Relaxed point defects in ZnCu2In2S5 (I-42d)

Each is one defect in a periodic cell, named by the atoms that it adds and removes. Nearby atoms may have rearranged, and its site needn't be the most stable one. Unless it was free, the lattice is the bulk crystal's, which may come from another functional.

One Cu vacancy (Cu31In32S80Zn16), relaxed in r2SCAN+rVV10:
159
Lattice="10.9387 0 0 0 10.9387 0 2.7347 2.7347 27.5599" pbc="T T T"
S 1.288 1.445 1.306
S 6.755 1.443 1.305
S 4.182 4.024 1.306
S 9.653 4.027 1.305
S 1.288 6.915 1.305
S 6.758 6.916 1.303
S 4.181 9.494 1.305
S 9.651 9.493 1.303
Cu 5.47 2.734 2.697
Cu 10.938 2.735 2.697
In 2.734 5.47 2.692
In 8.204 5.472 2.69
Cu 5.47 8.203 2.695
Cu 10.938 8.205 2.695
In 2.736 10.939 2.692
In 8.204 10.936 2.69
S 4.102 1.526 4.095
S 9.57 1.525 4.093
S 1.368 3.943 4.095
S 6.838 3.944 4.093
S 4.102 6.996 4.094
S 9.571 6.997 4.094
S 1.367 9.413 4.094
S 6.837 9.412 4.094
Cu 2.735 2.735 5.489
Cu 8.204 2.735 5.487
In 5.47 5.469 5.487
In 10.938 5.47 5.488
Cu 2.735 8.204 5.488
Cu 8.204 8.204 5.488
In 5.47 10.938 5.488
In 10.938 10.939 5.487
S 1.529 1.367 6.887
S 6.999 1.367 6.887
S 3.941 4.103 6.887
S 9.409 4.102 6.887
S 1.529 6.836 6.887
S 6.999 6.836 6.887
S 3.94 9.572 6.887
S 9.409 9.572 6.887
In 5.469 2.734 8.282
In 10.938 2.735 8.282
Cu 2.735 5.469 8.285
Cu 8.204 5.469 8.286
In 5.469 8.204 8.282
In 10.939 8.204 8.282
Cu 2.735 10.939 8.285
Cu 8.203 10.939 8.286
S 4.103 1.208 9.68
S 9.572 1.208 9.68
S 1.366 4.261 9.68
S 6.836 4.261 9.68
S 4.103 6.678 9.68
S 9.572 6.677 9.68
S 1.367 9.73 9.68
S 6.836 9.73 9.681
In 2.734 2.734 11.077
In 8.204 2.734 11.077
Cu 5.469 5.469 11.078
Cu 10.939 5.469 11.078
In 2.734 8.204 11.077
In 8.204 8.204 11.077
Cu 5.469 10.939 11.079
Cu 10.939 10.939 11.078
S 1.287 1.291 12.47
S 6.758 1.289 12.471
S 4.18 4.179 12.469
S 9.651 4.178 12.47
S 1.288 6.76 12.47
S 6.758 6.759 12.469
S 4.18 9.649 12.471
S 9.651 9.648 12.47
Zn 5.469 2.734 13.786
Zn 10.938 2.734 13.79
Zn 2.733 5.469 13.788
Zn 8.205 5.469 13.788
Zn 5.47 8.204 13.786
Zn 10.939 8.205 13.79
Zn 2.732 10.939 13.789
Zn 8.206 10.938 13.789
S 6.912 4.024 15.097
S 12.381 4.026 15.099
S 4.026 6.914 15.097
S 9.496 6.913 15.099
S 6.914 9.491 15.097
S 12.38 9.496 15.1
S 4.024 12.385 15.097
S 9.497 12.381 15.1
Cu 2.731 2.735 16.494
Cu 8.204 2.733 16.493
In 5.469 5.469 16.501
In 10.938 5.469 16.508
Cu 2.734 8.205 16.493
Cu 8.207 8.204 16.495
In 5.469 10.938 16.498
In 10.939 10.938 16.515
S 3.943 4.099 17.889
S 9.413 4.096 17.887
S 6.995 6.839 17.888
S 12.464 6.842 17.887
S 3.945 9.568 17.885
S 9.41 9.564 17.892
S 6.994 12.308 17.885
S 12.467 12.313 17.892
In 5.469 2.733 19.298
In 10.908 2.703 19.317
Cu 2.732 5.474 19.283
Cu 8.207 5.465 19.283
In 5.47 8.206 19.299
In 10.969 8.235 19.317
Cu 2.712 10.905 19.297
Cu 8.227 10.972 19.297
S 6.843 4.26 20.682
S 12.309 4.258 20.667
S 4.095 6.678 20.683
S 9.568 6.68 20.667
S 6.844 9.738 20.672
S 12.268 9.771 20.7
S 4.094 12.14 20.673
S 9.61 12.106 20.7
In 8.239 2.692 22.034
In 2.7 8.247 22.034
In 2.693 2.7 22.097
Cu 5.469 5.469 22.067
Cu 10.939 5.469 22.063
In 8.246 8.239 22.097
Cu 5.469 10.939 22.074
S 4.257 4.095 23.446
S 6.682 6.844 23.446
S 9.768 9.611 23.424
S 12.109 12.266 23.424
S 9.735 4.092 23.456
S 12.143 6.847 23.456
S 4.255 9.566 23.461
S 6.684 12.312 23.461
Cu 5.464 2.733 24.846
Cu 10.978 2.712 24.83
In 2.733 5.472 24.831
In 8.206 5.468 24.831
Cu 5.475 8.206 24.846
Cu 10.899 8.227 24.83
In 8.235 10.908 24.813
In 2.703 10.97 24.813
S 6.76 4.025 26.237
S 12.231 4.028 26.24
S 4.179 6.915 26.237
S 9.647 6.911 26.24
S 6.764 9.498 26.238
S 12.232 9.492 26.232
S 4.175 12.38 26.238
S 9.646 12.386 26.232
Zn 2.736 2.734 27.542
Zn 5.469 5.47 27.546
Zn 10.939 5.469 27.548
Zn 2.732 8.211 27.539
Zn 8.203 8.205 27.542
Zn 5.469 10.939 27.541
Zn 10.939 10.939 27.533
Zn 8.206 13.667 27.539
